Relaxed structures from a DFT study of these cases:
- an inhibitor layer of 1,2,4-triazole (bound by triazole + OH* → C2H2N3* + H2O) on amorphous HfO2 with 6.7 OH per nm²
- a full inhibitor layer of 1,2,4-triazole (bound by triazole + OH* → C2H2N3* + H2O) on amorphous HfO2 with 6.7 OH per nm²

They can include metastable forms and reference structures, such as a clean host or a free molecule. Learned potentials proposed many of the starting structures, and made any amorphous part.

A slab (H14Hf28O63), relaxed in r2SCAN+rVV10 with the first 49 atoms held:
105
Lattice="11.0452 0 0 -0.3012 10.8186 0 0 0 30" pbc="T T F"
H 3.936 6.808 6
O 4.147 7.473 6.655
H 0.503 1.544 7.021
H 2.618 3.776 7.005
O 1.034 0.885 7.479
O 1.971 3.436 7.627
H 6.892 8.544 7.691
O 1.544 9.102 7.87
O 9.528 8.735 8.066
Hf 3.057 7.979 8.209
H 4.377 10.627 8.22
O 2.018 6.307 8.3
O 4.565 9.685 8.312
O 6.901 8.257 8.61
Hf -0.088 9.996 8.559
O 10.165 4.413 8.75
Hf 2.333 1.742 8.914
O 4.261 1.958 8.916
Hf 1.026 4.792 8.981
H 6.879 6.044 8.958
O 9.872 0.572 9.287
O 6.962 5.309 9.578
O 7.571 2.533 9.751
Hf 8.725 8.243 9.782
O 1.72 0.124 9.932
Hf 5.617 9.168 10.042
O 1.548 3.061 10.13
Hf 8.717 4.309 10.109
O 3.958 7.954 10.117
Hf 5.618 2.347 10.356
O 9.403 6.454 10.389
O 10.53 9.066 10.431
O 5.564 0.263 10.567
Hf 8.797 1.012 10.78
O 7.66 9.826 10.836
O 0.983 5.385 10.872
O 5.046 4.194 10.951
O 6.887 7.56 10.973
O 9.74 2.813 11.216
Hf 6.206 5.764 11.69
O 1.466 8.172 11.661
Hf 0.733 10.249 11.7
Hf -0.152 6.857 11.828
Hf 0.517 3.438 11.92
O 7.726 4.499 11.956
O 4.279 2.079 12.061
O 6.846 1.814 12.203
Hf 3.387 7.977 12.179
O 5.192 9.052 12.168
O 9.975 0.179 12.257
O 1.004 1.495 12.356
O 4.181 6.124 12.353
Hf 5.159 0.298 12.626
O 10.29 5.046 12.599
O 2.787 10.188 12.554
Hf 7.381 8.698 12.746
Hf 4.044 3.95 12.823
O 9.406 8.107 12.79
O 2.073 4.009 13.154
O 6.748 6.896 13.476
O 6.7 10.471 13.481
Hf 7.497 3.157 13.585
O 5.813 4.31 13.608
O 0.448 9.919 13.734
O 0.38 6.892 13.923
Hf 10.788 1.074 13.996
O -0.058 3.164 14.209
O 2.996 8.112 14.243
O 8.86 1.741 14.268
O 4.473 0.055 14.533
Hf 10.236 5.165 14.585
Hf 10.142 8.613 14.747
O 3.873 2.781 14.827
O 8.295 4.706 14.825
O 7.94 8.778 14.839
Hf 2.247 10.079 14.758
O 6.55 1.916 15.048
H 5.802 4.868 14.967
Hf 7.899 0.151 15.14
O 1.548 1.246 15.104
Hf 1.872 3.343 15.111
O 3.224 5.232 15.149
Hf 7.436 6.706 15.387
Hf 1.901 6.827 15.387
O 9.616 10.536 15.396
O 9.472 6.854 15.624
O 0.772 5.048 15.803
Hf 4.86 1.436 15.93
O 5.894 5.316 15.888
O 0.991 8.648 15.869
O 6.507 0.016 16.696
O 3.094 10.789 16.697
Hf 4.192 4.891 16.912
O 6.698 7.646 16.983
H 6.065 9.936 17.036
O 2.555 3.514 17.166
O 2.951 6.635 17.2
H 2.484 10.802 17.438
O 5.086 2.959 17.473
H 6.139 7.174 17.618
H 2.628 2.8 17.803
H 6.001 3.034 17.766
H 3.053 7.136 18.012
O 4.924 5.753 18.582
H 5.54 5.335 19.186

A slab (C8H18Hf28N12O59), relaxed in r2SCAN+rVV10 with the first 49 atoms held:
125
Lattice="11.0452 0 0 -0.3012 10.8186 0 0 0 30" pbc="T T F"
H 3.936 6.808 6
O 4.147 7.473 6.655
H 0.503 1.544 7.021
H 2.618 3.776 7.005
O 1.034 0.885 7.479
O 1.971 3.436 7.627
H 6.892 8.544 7.691
O 1.544 9.102 7.87
O 9.528 8.735 8.066
Hf 3.057 7.979 8.209
H 4.377 10.627 8.22
O 2.018 6.307 8.3
O 4.565 9.685 8.312
O 6.901 8.257 8.61
Hf -0.088 9.996 8.559
O 10.165 4.413 8.75
Hf 2.333 1.742 8.914
O 4.261 1.958 8.916
Hf 1.026 4.792 8.981
H 6.879 6.044 8.958
O 9.872 0.572 9.287
O 6.962 5.309 9.578
O 7.571 2.533 9.751
Hf 8.725 8.243 9.782
O 1.72 0.124 9.932
Hf 5.617 9.168 10.042
O 1.548 3.061 10.13
Hf 8.717 4.309 10.109
O 3.958 7.954 10.117
Hf 5.618 2.347 10.356
O 9.403 6.454 10.389
O 10.53 9.066 10.431
O 5.564 0.263 10.567
Hf 8.797 1.012 10.78
O 7.66 9.826 10.836
O 0.983 5.385 10.872
O 5.046 4.194 10.951
O 6.887 7.56 10.973
O 9.74 2.813 11.216
Hf 6.206 5.764 11.69
O 1.466 8.172 11.661
Hf 0.733 10.249 11.7
Hf -0.152 6.857 11.828
Hf 0.517 3.438 11.92
O 7.726 4.499 11.956
O 4.279 2.079 12.061
O 6.846 1.814 12.203
Hf 3.387 7.977 12.179
O 5.192 9.052 12.168
O 10 0.167 12.217
O 1.038 1.471 12.326
O 4.168 6.122 12.363
O 10.317 5.049 12.62
O 2.836 10.203 12.561
Hf 5.118 0.286 12.686
Hf 3.994 3.939 12.775
O 9.36 8.101 12.789
Hf 7.343 8.722 12.792
O 2.082 4.054 13.191
Hf 7.58 3.124 13.522
O 6.725 6.892 13.456
O 5.825 4.368 13.576
O 6.635 10.471 13.626
O 0.441 9.883 13.702
Hf 10.794 1.031 13.94
O 0.378 6.904 13.922
O -0.026 3.107 14.065
O 8.878 1.706 14.175
O 2.968 8.176 14.235
H 5.826 4.745 14.534
O 8.322 4.769 14.602
Hf 10.318 5.099 14.645
O 4.356 0.283 14.665
Hf 10.11 8.562 14.722
Hf 2.221 10.079 14.748
O 3.902 3.055 14.753
O 7.898 8.697 14.922
O 1.606 1.159 15.038
O 6.599 2.061 15.025
Hf 1.847 3.199 15.157
Hf 7.919 0.249 15.264
Hf 7.505 6.56 15.292
O 9.595 10.485 15.305
Hf 1.87 6.902 15.42
O 3.565 5.836 15.514
O 1.05 5.037 15.615
O 9.52 6.787 15.668
O 0.879 8.65 15.849
O 6.148 5.223 15.911
Hf 4.902 1.745 15.977
N 10.017 3.685 16.533
O 6.438 0.265 16.711
N 0.01 2.803 16.74
H 7.94 3.45 16.659
C 8.914 3.01 16.808
O 2.971 3.36 16.982
Hf 4.498 5.051 16.955
N 2.644 10.345 17.01
C 10.485 1.666 17.118
N 9.133 1.727 17.155
H 0.011 0.776 17.33
N 6.759 7.31 17.32
N 3.795 0.498 17.46
H 5.958 10.513 17.47
O 5.401 3.141 17.573
N 1.945 6.65 17.709
H 6.34 3.151 17.787
H 2.458 3.252 17.791
N 5.542 6.903 17.835
H 7.96 8.989 17.756
C 7.045 8.444 17.947
H 1.242 9.168 18.045
C 2.006 9.918 18.105
N 2.899 5.897 18.347
H 0.02 7.26 18.333
C 0.935 6.742 18.578
C 5.197 7.857 18.706
C 3.622 0.564 18.78
N 6.102 8.84 18.809
N 2.401 10.526 19.229
H 4.272 7.832 19.26
H 4.187 1.249 19.395
C 2.389 5.619 19.551
N 1.167 6.122 19.738
H 2.934 5.049 20.29
